Relaxed point defects in LiPN2 (I-42d)

Each is one defect in a periodic cell, named by the atoms that it adds and removes. Nearby atoms may have rearranged, and its site needn't be the most stable one. Unless it was free, the lattice is the bulk crystal's, which may come from another functional.

One N vacancy (Li24N47P24, charge +3), loosely relaxed in r2SCAN:
95
Lattice="4.527 -4.527 7.2519 -4.527 4.527 7.2519 -4.527 -9.0539 0" pbc="T T T"
P -2.284 -4.491 1.834
Li -0.039 -2.297 1.766
Li -4.696 -6.669 1.939
N -3.478 -9.778 2.625
N -3.388 -5.316 2.695
N -1.135 -3.773 2.712
N -1.126 0.764 2.699
P -4.519 -4.544 3.612
P -0.005 -4.532 3.623
Li -2.24 -2.258 3.6
Li -2.273 -6.778 3.697
P -0.049 0.027 3.659
Li 2.278 -2.412 3.785
N -3.759 -7.934 4.529
N -5.269 -5.672 4.519
N -0.762 -5.665 4.522
N -3.733 -3.419 4.508
N 0.742 -3.4 4.531
N -0.757 -1.14 4.52
Li -6.796 -4.548 5.342
P -4.513 -6.793 5.439
Li 2.213 -4.555 5.437
P -4.448 -2.267 5.379
P -0.009 -2.273 5.445
Li -2.261 -0.019 5.429
Li -2.271 -9.039 5.517
P -0.01 -6.772 5.455
Li -2.241 -4.534 5.456
N -5.653 -7.558 6.332
N -3.396 -6.036 6.349
N -5.671 -3.013 6.289
N -3.386 -1.519 6.343
N 1.13 -1.512 6.333
N -3.385 3.032 6.341
N -1.136 -12.084 6.356
N -1.132 -7.54 6.352
N 1.125 -6.029 6.355
N -1.133 -3.025 6.352
P -6.595 -1.927 6.959
P 2.255 -6.788 7.247
Li -4.482 -4.514 7.235
Li -4.448 0.044 7.216
P -2.276 2.219 7.207
Li -0.045 -9.014 7.303
P -2.261 -6.785 7.263
Li -0.007 -4.524 7.262
P -2.25 -2.269 7.264
P 2.238 -2.262 7.261
Li 0.004 -0.009 7.261
N 1.504 -7.937 8.142
N -6.018 -5.643 8.112
N -1.525 -10.185 8.153
N -3.019 -7.919 8.165
N -1.508 -5.653 8.172
N 3.008 -5.667 8.163
N -3.026 -3.391 8.172
N 1.496 -3.398 8.16
N -6.015 -1.145 8.178
N -1.504 -1.127 8.162
N -3.011 1.145 8.163
P -2.27 -9.052 9.068
Li -4.454 -6.844 9.085
Li -0.003 -6.781 9.054
P -2.255 -4.52 9.07
P 2.249 -4.53 9.057
Li -4.491 -2.27 9.079
Li -0.003 -2.261 9.07
P -2.259 -0.003 9.068
P -6.61 -4.863 9.326
N -3.394 -9.809 9.984
N -1.118 -8.308 9.967
N -3.393 -5.28 9.989
N 1.135 -5.287 9.978
N -5.677 -3.792 10.009
N -1.141 -3.765 10.001
N -3.402 -0.75 9.961
N -1.136 0.768 9.98
Li -2.237 -6.802 10.822
Li -2.259 -2.22 10.849
P -4.47 -4.527 10.929
P 0.014 -4.517 10.872
Li 2.237 -2.265 10.89
P -0.001 -0.002 10.875
N -3.768 -7.907 11.781
N -0.745 -5.668 11.786
N -5.291 -5.648 11.799
N -3.762 -3.374 11.795
N 0.762 -3.395 11.794
N -0.76 -1.112 11.805
Li -2.183 -4.352 12.497
P -4.569 -6.826 12.67
P -0.002 -2.261 12.681
N -1.126 -3.019 13.602
N -3.473 -6.065 13.68
Li -0.173 -0.141 14.346

One N vacancy (Li24N47P24, charge -3), loosely relaxed in r2SCAN:
95
Lattice="4.527 -4.527 7.2519 -4.527 4.527 7.2519 -4.527 -9.0539 0" pbc="T T T"
Li -4.394 -6.782 1.647
P -2.225 -4.463 1.811
Li 0.004 -2.285 1.781
N -3.397 -5.255 2.696
N -1.055 0.712 2.723
N -1.145 -3.709 2.812
N -3.358 -10.021 2.93
Li -2.251 -6.824 3.519
P -4.534 -4.545 3.629
P -0.021 -4.534 3.647
Li -2.281 -2.263 3.684
P 0.035 -0.09 3.671
N -3.741 -7.961 4.54
N -5.27 -5.699 4.531
N -0.799 -5.661 4.547
N -3.786 -3.414 4.541
N 0.776 -3.447 4.593
N -0.784 -1.157 4.607
Li -2.233 -9.113 5.395
P -4.516 -6.836 5.436
P -0.018 -6.805 5.414
Li -2.291 -4.552 5.436
Li -2.265 -0.018 5.436
Li 2.361 -4.493 5.489
P -4.53 -2.287 5.497
P 0.008 -2.298 5.472
Li -6.627 -4.555 5.621
N -5.652 -7.617 6.313
N -1.141 -7.561 6.34
N 1.115 -6.039 6.32
N -3.321 -1.523 6.299
N -3.36 2.975 6.33
N -1.093 -11.957 6.417
N -3.408 -6.055 6.357
N -1.114 -3.083 6.368
N 1.109 -1.513 6.391
N 1.031 -10.016 6.465
N -5.543 -2.948 6.528
Li -4.584 -0.008 7.12
P 2.259 -6.758 7.249
P -2.262 -2.313 7.239
P -6.994 -2.159 7.204
P -2.267 2.175 7.236
P -2.254 -11.288 7.293
P -2.269 -6.81 7.255
Li 0.021 -4.556 7.259
Li -0.024 -0.029 7.328
Li -4.591 -4.547 7.4
Li -0.04 -8.862 7.486
N -3.106 1.024 8.044
N 3.049 -5.615 8.106
N -5.984 -0.962 8.136
N -1.498 -10.16 8.189
N -3.024 -7.928 8.165
N -6.029 -5.841 8.209
N -1.491 -5.683 8.157
N -3.012 -3.44 8.151
N 1.527 -3.392 8.189
N -1.541 -1.201 8.167
N 1.511 -7.784 8.266
Li -4.679 -2.3 8.874
P -6.94 -4.667 9.035
P -2.361 -0.064 9.011
P -2.303 -9.078 9.087
P -2.26 -4.559 9.069
P 2.314 -4.527 9.064
Li -0.026 -2.295 9.068
Li -4.556 -6.863 9.178
Li -0.016 -6.762 9.189
N -3.452 -9.914 9.854
N -5.709 -3.849 9.902
N -1.255 0.704 9.865
N -1.18 -8.313 10.016
N -3.383 -5.31 9.967
N 1.172 -5.273 9.992
N -1.126 -3.803 9.976
N -3.478 -0.797 9.951
P -4.511 -8.937 10.779
P -4.559 -4.545 10.833
Li 2.264 -2.263 10.84
P 0.015 -4.538 10.896
Li -2.271 -2.23 10.855
Li -2.182 2.158 10.96
Li -2.364 -6.897 11.076
N -5.244 -5.715 11.738
N -3.812 -3.361 11.699
N -0.738 -5.67 11.806
N 0.753 -3.391 11.784
N -0.74 -1.089 11.763
Li -2.284 -4.438 12.633
N -3.275 -7.677 12.726
P -0.008 -2.215 12.662
P -4.391 -6.583 12.885
N -1.157 -2.979 13.563
Li -4.23 -8.853 14.21

One N vacancy (Li24N47P24, charge +1), loosely relaxed in r2SCAN:
95
Lattice="4.527 -4.527 7.2519 -4.527 4.527 7.2519 -4.527 -9.0539 0" pbc="T T T"
P -2.262 -4.548 1.824
Li -0.011 -2.258 1.806
Li -4.669 -6.668 1.873
N -3.422 -9.68 2.563
N -3.399 -5.31 2.718
N -1.131 -3.783 2.714
N -1.153 0.799 2.686
P -4.532 -9.002 3.577
P -4.531 -4.529 3.62
P 0.015 -4.529 3.613
Li -2.258 -2.263 3.604
Li -2.242 -6.773 3.682
N -3.764 -7.911 4.51
N -5.285 -5.664 4.518
N -0.73 -5.657 4.534
N -3.769 -3.397 4.518
N 0.77 -3.378 4.496
N -0.721 -1.123 4.454
P -4.522 -6.788 5.429
P 0.01 -6.793 5.45
Li -6.779 -4.549 5.389
Li -2.251 -4.521 5.421
Li 2.232 -4.534 5.412
P -4.518 -2.27 5.435
P 0.007 -2.249 5.399
Li -2.254 -0.003 5.416
Li -2.26 -9.047 5.462
N -5.656 -7.547 6.332
N -1.13 -7.546 6.345
N -3.386 -6.034 6.328
N -1.133 -2.998 6.301
N -3.397 -1.506 6.341
N 1.13 -1.501 6.319
N -3.396 3.038 6.348
N -1.158 -12.114 6.367
N 1.134 -6.038 6.361
N -5.633 -3.074 6.354
Li -4.523 -9.051 7.244
P -6.78 -6.78 7.235
P -2.261 -6.786 7.249
Li 4.382 -4.653 7.185
Li -4.464 -4.536 7.218
Li -0.016 -4.518 7.226
P -2.25 -2.255 7.238
P 2.23 -2.271 7.248
Li -0.022 -9.065 7.266
P 2.257 -6.803 7.264
P -6.711 -2.339 7.311
Li -4.498 0.002 7.269
N -1.54 -10.184 8.144
N 1.512 -7.964 8.145
N -6.001 -5.613 8.101
N -2.999 -3.391 8.149
N -1.496 -1.118 8.142
N -3.026 -7.913 8.155
N -1.504 -5.656 8.156
N 2.99 -5.67 8.185
N 1.466 -3.396 8.153
N -6.009 -1.187 8.215
N -2.998 1.164 8.172
P -6.702 -4.468 9.013
P -2.279 -9.05 9.06
Li -4.508 -6.791 9.051
Li -0.001 -6.793 9.055
P -2.257 -4.525 9.064
P 2.228 -4.519 9.065
Li -4.467 -2.266 9.096
Li -0.015 -2.263 9.078
P -2.247 0.009 9.06
N -3.398 -9.811 9.976
N -1.132 -8.303 9.96
N -3.396 -5.286 9.967
N 1.122 -5.283 9.991
N -1.14 -3.771 9.986
N -5.629 -3.748 9.992
N -3.378 -0.755 9.96
N -1.12 0.766 9.974
Li -6.772 -6.764 10.833
Li -2.263 -6.796 10.856
P -4.496 -4.535 10.905
P -0.015 -4.529 10.893
Li -2.257 -2.266 10.889
Li 2.234 -2.258 10.894
P 0.001 -0.002 10.883
N -3.766 -7.932 11.802
N -5.246 -5.658 11.839
N -0.775 -5.668 11.802
N -3.747 -3.408 11.814
N 0.749 -3.399 11.799
N -0.762 -1.127 11.796
P -4.536 -6.841 12.732
P -0.004 -2.265 12.695
Li -2.251 -4.554 12.768
N -1.12 -3.021 13.62
N -3.43 -6.174 13.757

One N vacancy (Li24N47P24, charge -1), relaxed in r2SCAN:
95
Lattice="4.527 -4.527 7.2519 -4.527 4.527 7.2519 -4.527 -9.0539 0" pbc="T T T"
Li -4.408 -6.814 1.749
P -2.24 -4.491 1.799
Li 0.009 -2.287 1.829
N -3.378 -5.279 2.699
N -1.054 0.708 2.706
N -1.138 -3.736 2.754
N -3.369 -10 2.952
Li -6.755 -6.807 3.595
Li -2.265 -6.813 3.606
P -4.512 -4.537 3.624
P -0.018 -4.52 3.647
Li -2.27 -2.26 3.671
Li 2.278 -2.333 3.698
P 0.019 -0.075 3.69
N -5.273 -5.675 4.521
N -0.793 -5.646 4.542
N -3.766 -3.409 4.542
N -3.769 -7.943 4.555
N 0.75 -3.424 4.589
N -0.802 -1.137 4.631
Li -2.271 -9.078 5.387
P -4.53 -6.805 5.443
P -0.02 -6.787 5.418
Li -6.775 -4.502 5.427
P -4.54 -2.277 5.449
Li -2.282 -4.531 5.475
Li 2.293 -4.524 5.478
P -0.001 -2.281 5.485
Li -2.28 -0.008 5.48
N -5.666 -7.568 6.331
N -1.141 -7.549 6.336
N 1.127 -6.039 6.323
N -5.697 -2.989 6.343
N -3.392 -1.523 6.348
N -3.382 3.02 6.349
N -1.046 -12.028 6.363
N -3.413 -6.038 6.363
N -1.122 -3.045 6.399
N 1.151 -1.521 6.372
Li 0.028 -9.028 7.211
P 2.265 -6.788 7.229
P -6.911 -2.163 7.221
Li -4.54 0.006 7.188
P -2.212 -11.305 7.257
P -2.27 -6.794 7.252
Li -8.937 -4.506 7.301
Li -4.623 -4.515 7.336
Li 0.017 -4.541 7.271
P -2.275 -2.274 7.267
Li -0.001 -0.004 7.254
P -2.256 2.236 7.263
N 3.052 -5.657 8.117
N -6.009 -1.011 8.087
N -3.049 1.088 8.127
N -1.469 -10.173 8.173
N -3.014 -7.927 8.165
N 1.501 -7.874 8.175
N -6.036 -5.765 8.226
N -1.507 -5.662 8.158
N -3.034 -3.398 8.173
N 1.568 -3.394 8.16
N -1.519 -1.145 8.175
Li -4.619 -2.261 9.004
Li 0.015 -2.268 9.038
P -2.249 -9.049 9.072
Li -4.537 -6.801 9.106
Li 0.002 -6.784 9.086
P -6.957 -4.623 9.078
P -2.27 -4.532 9.067
P 2.318 -4.539 9.054
P -2.291 -0.012 9.066
N -5.728 -3.782 9.916
N -3.39 -9.815 9.962
N -1.127 -8.294 9.988
N -3.403 -5.276 9.967
N 1.17 -5.276 9.957
N -1.117 -3.776 9.964
N -3.421 -0.754 9.983
N -1.149 0.737 9.966
P -4.584 -4.506 10.822
P -4.527 -9.049 10.864
Li -2.262 -6.763 10.921
P 0.032 -4.525 10.864
Li -2.278 -2.249 10.85
N -3.774 -7.903 11.748
N -5.33 -5.657 11.716
N -3.814 -3.363 11.722
N -0.715 -5.657 11.761
N 0.777 -3.385 11.773
N -0.746 -1.125 11.778
Li -2.242 -4.462 12.533
P -4.496 -6.715 12.629
P 0.012 -2.253 12.684
N -3.339 -5.851 13.354
N -1.138 -3.014 13.56

One N vacancy (Li24N47P24, charge +2, atomic moments summing to 0.5 μB), loosely relaxed in r2SCAN:
95
Lattice="4.527 -4.527 7.2519 -4.527 4.527 7.2519 -4.527 -9.0539 0" pbc="T T T"
P -2.275 -4.515 1.837
Li -0.025 -2.279 1.79
Li -4.669 -6.677 1.899
N -3.447 -9.75 2.618
N -3.393 -5.312 2.712
N -1.132 -3.777 2.717
N -1.138 0.78 2.691
P -4.556 -9.016 3.621
P -4.526 -4.533 3.619
P 0.008 -4.53 3.622
Li -2.249 -2.258 3.606
Li -2.255 -6.776 3.689
N -3.764 -7.922 4.52
N -5.279 -5.665 4.52
N -0.744 -5.661 4.53
N -3.753 -3.406 4.518
N 0.759 -3.387 4.516
N -0.739 -1.132 4.491
P -4.518 -6.789 5.433
Li -6.788 -4.547 5.369
Li -2.247 -4.527 5.439
Li 2.227 -4.542 5.425
P -4.487 -2.262 5.406
P 0 -2.261 5.426
Li -2.26 -0.01 5.423
Li -2.265 -9.044 5.485
P 0.003 -6.784 5.451
N -5.653 -7.554 6.333
N -1.131 -7.543 6.346
N -3.391 -6.035 6.338
N -5.651 -3.045 6.319
N -1.135 -3.011 6.326
N -3.394 -1.509 6.343
N 1.13 -1.506 6.33
N -3.39 3.034 6.341
N -1.146 -12.099 6.364
N 1.131 -6.034 6.357
Li -4.476 -4.524 7.218
Li -0.012 -4.522 7.244
P -6.675 -2.154 7.155
Li -4.476 0.023 7.242
P -2.267 2.243 7.217
Li -4.522 -9.057 7.254
Li -0.035 -9.036 7.28
P -2.262 -6.787 7.254
P 2.259 -6.795 7.254
P -2.252 -2.261 7.252
P 2.236 -2.266 7.256
N 1.51 -7.95 8.144
N -6.006 -5.637 8.104
N -1.529 -10.185 8.151
N -3.021 -7.918 8.159
N -1.507 -5.656 8.161
N 3.002 -5.668 8.172
N -3.015 -3.391 8.158
N 1.482 -3.397 8.156
N -6.01 -1.16 8.203
N -1.501 -1.122 8.152
N -3.004 1.155 8.169
P -2.274 -9.052 9.065
Li -4.483 -6.817 9.067
Li -0.002 -6.786 9.055
P -2.258 -4.523 9.063
P 2.239 -4.526 9.059
Li -4.48 -2.27 9.097
Li -0.009 -2.262 9.073
P -2.253 0.003 9.064
P -6.675 -4.641 9.151
N -3.397 -9.81 9.98
N -1.125 -8.306 9.965
N -3.396 -5.286 9.973
N 1.13 -5.285 9.983
N -5.649 -3.764 10.004
N -1.141 -3.769 9.987
N -3.39 -0.751 9.962
N -1.125 0.766 9.975
Li -2.249 -6.799 10.84
P -4.483 -4.535 10.914
P -0.002 -4.523 10.879
Li 2.237 -2.262 10.889
Li -2.257 -2.247 10.87
P 0 -0.002 10.88
Li -2.248 2.213 10.92
N -3.767 -7.92 11.792
N -5.269 -5.652 11.818
N -0.76 -5.666 11.788
N -3.753 -3.394 11.804
N 0.757 -3.397 11.792
N -0.761 -1.122 11.798
Li -2.218 -4.464 12.645
P -4.559 -6.833 12.696
P -0.003 -2.266 12.685
N -1.122 -3.022 13.611
N -3.453 -6.101 13.698
Li -0.147 -0.127 14.396

One P vacancy (Li24N48P23, charge -5), relaxed in r2SCAN:
95
Lattice="4.527 -4.527 7.2519 -4.527 4.527 7.2519 -4.527 -9.0539 0" pbc="T T T"
Li 0.001 -0.002 0.215
P -2.263 -4.529 1.825
Li -4.171 -7.609 2.632
Li -0.358 -1.438 2.636
N -3.143 -9.959 2.682
N -3.396 -5.254 2.727
N -1.13 -3.807 2.729
N -1.383 0.9 2.68
Li -2.167 -6.831 3.612
P 0.019 -4.557 3.604
P -4.545 -4.501 3.604
Li -2.361 -2.224 3.611
N -3.624 -7.65 4.512
N -0.734 -5.72 4.495
N -3.791 -3.337 4.493
N -0.907 -1.409 4.512
Li -1.309 0.367 4.545
Li -3.194 -9.421 4.55
N -5.29 -5.532 4.586
N 0.765 -3.524 4.586
P -4.408 -6.702 5.406
Li -2.263 -4.528 5.366
P -0.12 -2.356 5.405
P -0.004 -6.808 5.472
Li -6.781 -4.529 5.53
Li 2.253 -4.53 5.531
P -4.523 -2.251 5.471
N -1.153 -12.081 6.338
N -5.587 -7.506 6.251
N 1.151 -6.048 6.342
N -5.68 -3.011 6.339
N 1.058 -1.552 6.251
N -3.376 3.022 6.34
N -1.098 -7.485 6.437
N -3.43 -1.578 6.44
N -3.371 -5.886 6.451
N -1.154 -3.174 6.451
Li -0.001 -0.002 7.019
P -6.707 -6.803 7.187
P 2.18 -2.254 7.186
Li -0.073 -9.103 7.263
P 2.283 -6.766 7.285
P -2.271 -6.738 7.276
Li -0.029 -4.581 7.258
Li -4.497 -4.476 7.257
P -6.809 -2.292 7.284
P -2.253 -2.32 7.277
Li -4.452 0.046 7.263
N -5.902 -5.639 7.998
N 1.376 -3.416 7.999
N -1.617 -10.153 8.072
N -2.909 1.097 8.074
N -3.059 -7.876 8.163
N 1.517 -7.925 8.156
N -1.494 -5.657 8.246
N 2.959 -5.615 8.182
N -7.484 -3.44 8.184
N -3.031 -3.401 8.246
N -1.466 -1.181 8.164
N -6.043 -1.131 8.155
P -2.3 -9.049 9.011
Li -4.533 -6.774 9.031
Li -0.014 -6.792 9.023
Li -4.514 -2.267 9.022
Li 0.005 -2.285 9.033
P -2.227 -0.01 9.011
P -6.709 -4.646 9.06
P -2.264 -4.53 9.127
P 2.182 -4.412 9.058
N -1.145 -8.293 9.912
N 1.014 -5.272 9.906
N -5.541 -3.786 9.908
N -3.382 -0.767 9.912
N -3.405 -9.801 9.967
N -3.359 -5.321 10.042
N -1.168 -3.74 10.042
N -1.122 0.741 9.967
Li -2.232 -11.231 10.861
Li -2.246 -6.809 10.904
P -4.523 -4.547 10.903
P -0.002 -4.51 10.903
Li -2.28 -2.249 10.903
P 0.001 -0.002 10.885
Li -2.296 2.171 10.86
N -3.766 -7.934 11.799
N -5.271 -5.686 11.783
N -0.758 -5.623 11.847
N -3.766 -3.434 11.847
N 0.745 -3.367 11.78
N -0.761 -1.122 11.8
P -4.549 -6.8 12.705
P 0.02 -2.258 12.705
Li -2.263 -4.529 12.767
N -3.41 -6.057 13.62
N -1.118 -3.002 13.619

One P vacancy (Li24N48P23, charge -4, atomic moments summing to 0.7 μB), relaxed in r2SCAN:
95
Lattice="4.527 -4.527 7.2519 -4.527 4.527 7.2519 -4.527 -9.0539 0" pbc="T T T"
Li 0.001 -0.002 0.206
P -2.263 -4.53 1.82
Li -4.237 -7.349 2.559
Li -0.287 -1.713 2.56
N -3.135 -9.994 2.719
N -3.401 -5.256 2.723
N -1.126 -3.805 2.725
N -1.395 0.939 2.713
Li -2.153 -6.807 3.595
P 0.025 -4.561 3.601
P -4.551 -4.497 3.6
Li -2.376 -2.251 3.59
N -3.607 -7.652 4.482
N -0.725 -5.711 4.501
N -3.8 -3.346 4.499
N -0.927 -1.408 4.48
Li -2.915 -9.362 4.632
N -5.299 -5.549 4.565
N 0.773 -3.507 4.564
Li -1.594 0.312 4.631
P -4.432 -6.716 5.385
Li -2.263 -4.528 5.366
P -0.096 -2.34 5.382
P 0.007 -6.805 5.472
Li -6.788 -4.525 5.514
Li 2.259 -4.534 5.512
P -4.533 -2.253 5.471
N -5.602 -7.513 6.243
N 1.073 -1.544 6.242
N -1.151 -12.085 6.337
N -3.377 3.026 6.34
N -1.099 -7.493 6.42
N 1.152 -6.039 6.355
N -3.377 -5.918 6.418
N -1.148 -3.14 6.418
N -5.679 -3.02 6.352
N -3.429 -1.567 6.422
Li 0 -0.001 7.028
P -6.719 -6.803 7.192
Li -4.503 -4.493 7.248
P 2.193 -2.252 7.189
Li -0.068 -9.1 7.262
P -2.272 -6.751 7.264
P 2.284 -6.76 7.296
Li -0.024 -4.565 7.25
P -6.809 -2.299 7.296
P -2.253 -2.306 7.264
Li -4.457 0.042 7.262
N -5.923 -5.646 8.026
N 1.397 -3.407 8.027
N -1.605 -10.156 8.08
N -2.921 1.1 8.082
N -3.059 -7.885 8.154
N 1.517 -7.92 8.163
N -1.499 -5.656 8.221
N 2.974 -5.618 8.21
N -7.498 -3.438 8.212
N -3.025 -3.401 8.221
N -1.466 -1.171 8.154
N -6.042 -1.136 8.161
P -2.298 -9.049 9.013
Li -4.533 -6.779 9.04
Li -0.018 -6.787 9.02
Li -4.51 -2.273 9.019
Li 0.005 -2.278 9.041
P -2.229 -0.009 9.013
P -6.72 -4.635 9.085
P -2.263 -4.53 9.11
P 2.19 -4.425 9.081
N -1.146 -8.287 9.912
N 1.025 -5.273 9.927
N -5.552 -3.785 9.931
N -3.381 -0.773 9.911
N -3.405 -9.799 9.966
N -3.363 -5.312 10.028
N -1.164 -3.746 10.029
N -1.122 0.74 9.967
Li -2.271 -11.209 10.888
Li -2.253 -6.804 10.896
P -4.511 -4.543 10.911
P -0.014 -4.513 10.91
Li -2.273 -2.253 10.895
P 0.001 -0.001 10.883
Li -2.258 2.152 10.886
N -3.767 -7.931 11.797
N -5.27 -5.677 11.796
N -0.772 -5.629 11.844
N -3.751 -3.427 11.845
N 0.745 -3.377 11.793
N -0.758 -1.125 11.797
P -4.543 -6.802 12.71
P 0.015 -2.256 12.71
Li -2.263 -4.53 12.783
N -3.409 -6.065 13.631
N -1.118 -2.995 13.63

One interstitial N atom (Li24N49P24, charge +1), loosely relaxed in r2SCAN:
97
Lattice="4.527 -4.527 7.2519 -4.527 4.527 7.2519 -4.527 -9.0539 0" pbc="T T T"
N -3.394 -7.329 0.723
N -3.399 -8.529 1.044
P -2.252 -4.438 1.838
Li 0.009 -2.275 1.791
Li -4.723 -6.67 2.019
N -3.359 -5.26 2.722
N -1.126 -3.714 2.757
N -1.093 0.695 2.756
N -3.327 -9.974 2.894
Li -2.26 -6.793 3.634
P -4.509 -4.525 3.636
P -0.01 -4.514 3.648
Li -2.255 -2.251 3.675
P 0.021 -0.062 3.683
Li -2.274 2.236 3.661
Li 2.292 -2.371 3.806
N -3.734 -7.947 4.524
N -5.257 -5.69 4.504
N -0.786 -5.648 4.531
N -3.765 -3.418 4.576
N 0.752 -3.418 4.587
N -0.762 -1.154 4.595
Li -2.256 -9.062 5.448
P -4.504 -6.819 5.426
P -0.015 -6.776 5.423
Li -6.776 -4.526 5.385
Li 2.238 -4.534 5.42
P -4.5 -2.263 5.448
Li -2.253 -0.031 5.419
Li -2.259 -4.536 5.484
P 0.005 -2.283 5.49
N -1.102 -12.008 6.29
N -5.645 -7.602 6.296
N -1.127 -7.551 6.336
N -3.4 -6.052 6.35
N 1.132 -6.035 6.32
N -3.353 2.992 6.337
N -5.68 -2.972 6.386
N -1.121 -3.037 6.394
N -3.379 -1.514 6.359
N 1.14 -1.51 6.374
P -6.712 -1.967 7.121
P 2.256 -6.787 7.23
Li -4.484 0.038 7.192
P -2.243 2.171 7.219
P -2.229 -11.301 7.254
Li 0.006 -9.026 7.254
P -2.257 -6.796 7.252
Li -4.527 -4.54 7.299
Li 0.027 -4.534 7.272
P -2.254 -2.27 7.278
Li 0.01 -0.015 7.271
N 3.029 -5.67 8.131
N -5.977 -0.978 8.13
N -3.018 1.083 8.135
N -1.492 -10.163 8.165
N -3.006 -7.921 8.173
N 1.494 -7.882 8.17
N -5.967 -5.822 8.179
N -1.5 -5.658 8.151
N -3.022 -3.396 8.176
N 1.573 -3.394 8.164
N -1.501 -1.149 8.194
Li -4.533 -2.244 9.026
P -2.252 -9.046 9.08
Li -4.473 -6.848 9.125
Li 0 -6.777 9.065
P -2.248 -4.529 9.062
P 2.305 -4.544 9.063
Li 0.031 -2.27 9.054
P -2.267 -0.017 9.084
P -6.719 -4.83 9.17
N -5.691 -3.805 9.88
N -3.383 -9.81 9.986
N -1.115 -8.294 9.989
N -3.383 -5.278 9.967
N 1.155 -5.289 9.958
N -1.118 -3.78 9.98
N -3.412 -0.746 9.988
N -1.14 0.746 9.995
P -4.523 -4.503 10.833
Li -2.256 -2.23 10.845
P -4.516 -9.049 10.884
Li -2.238 -6.775 10.878
P 0.027 -4.539 10.865
N -5.292 -5.624 11.727
N -3.802 -3.346 11.711
N -3.754 -7.892 11.764
N -0.718 -5.67 11.78
N 0.77 -3.407 11.779
N -0.729 -1.114 11.822
Li -2.225 -4.409 12.471
P -4.503 -6.725 12.626
P 0.019 -2.28 12.685
N -3.316 -5.864 13.398
N -1.133 -3.02 13.576
Li -0.204 -0.122 14.266

One interstitial N atom (Li24N49P24, charge +3), loosely relaxed in r2SCAN:
97
Lattice="4.527 -4.527 7.2519 -4.527 4.527 7.2519 -4.527 -9.0539 0" pbc="T T T"
N -1.51 -1.122 1.033
Li -4.546 -6.804 1.805
P -2.274 -4.59 1.869
Li -0.259 -2.156 2.319
N -3.402 -9.819 2.732
N -3.443 -5.326 2.701
N -1.133 0.783 2.775
N -1.238 -3.825 2.87
P -4.557 -4.559 3.602
Li -2.284 -11.283 3.692
P -4.511 -9.038 3.654
Li -2.247 -6.805 3.658
P -0.049 -4.539 3.696
Li -2.341 -2.262 3.748
N -5.275 -5.679 4.527
N -3.813 -3.414 4.49
N 0.754 -3.404 4.539
N -0.745 -1.149 4.518
N -3.729 -7.934 4.554
N -0.709 -5.689 4.62
Li -6.751 -4.384 5.222
P -4.469 -6.778 5.417
Li -2.264 -4.534 5.404
P -4.554 -2.313 5.401
Li -2.243 -0.017 5.392
Li -2.253 -9.05 5.508
P 0.037 -6.841 5.482
Li 2.257 -4.511 5.473
P 0.001 -2.269 5.455
N -3.236 3.227 6.169
N -1.161 -12.085 6.348
N -5.627 -7.524 6.327
N 1.271 -6.108 6.337
N -3.357 -6.02 6.332
N -5.682 -3.028 6.338
N -3.397 -1.555 6.28
N -1.077 -7.552 6.42
N -1.135 -3.029 6.352
N 1.11 -1.515 6.372
N -5.176 1.684 6.7
Li -4.847 -0.507 6.946
P -6.675 -6.591 7.07
Li -4.503 -4.513 7.243
P -2.299 -2.299 7.213
Li -0.019 -13.539 7.286
Li -0.007 -9.094 7.296
Li -4.524 -9.033 7.252
P -2.243 -6.774 7.268
Li -0.009 -4.528 7.255
P -6.839 -2.309 7.256
P 2.247 -2.269 7.268
P 2.23 -6.748 7.429
N -4.46 1.19 7.726
N -3.168 1.258 7.876
N -1.596 -1.076 8.088
N -1.531 -10.195 8.176
N 1.556 -7.971 8.17
N -3.031 -7.904 8.15
N -6.038 -5.663 8.184
N -1.496 -5.645 8.188
N -7.582 -3.431 8.162
N -3.029 -3.382 8.174
N 1.498 -3.401 8.188
N -6.086 -1.193 8.191
P -2.299 -9.05 9.046
Li -0.019 -2.266 9.001
Li -4.527 -6.778 9.058
Li -0.039 -6.798 9.12
P -6.815 -4.514 9.091
P -2.271 -4.518 9.078
P 2.243 -4.48 9.144
Li -4.572 -2.302 9.063
P -2.317 -0.087 9.098
N -3.473 -9.793 9.931
N -3.507 -0.732 9.912
N -1.246 0.774 9.924
N -1.179 -8.318 9.986
N -3.407 -5.273 9.981
N 1.118 -5.268 10.03
N -5.675 -3.763 9.973
N -1.146 -3.741 9.993
Li -2.212 -11.265 10.799
Li -2.303 -6.79 10.795
P -0.055 0.039 10.827
P -4.555 -4.527 10.875
P -0.028 -4.506 10.891
Li -2.299 -2.285 10.856
N -3.844 -7.883 11.711
N -5.312 -5.637 11.801
N -0.78 -5.614 11.843
N -3.761 -3.41 11.784
N 0.76 -3.366 11.801
N -0.792 -1.121 11.779
Li -2.459 -4.732 12.493
P 0.19 -2.103 12.578
P -4.574 -6.789 12.688
N -3.427 -6.069 13.601
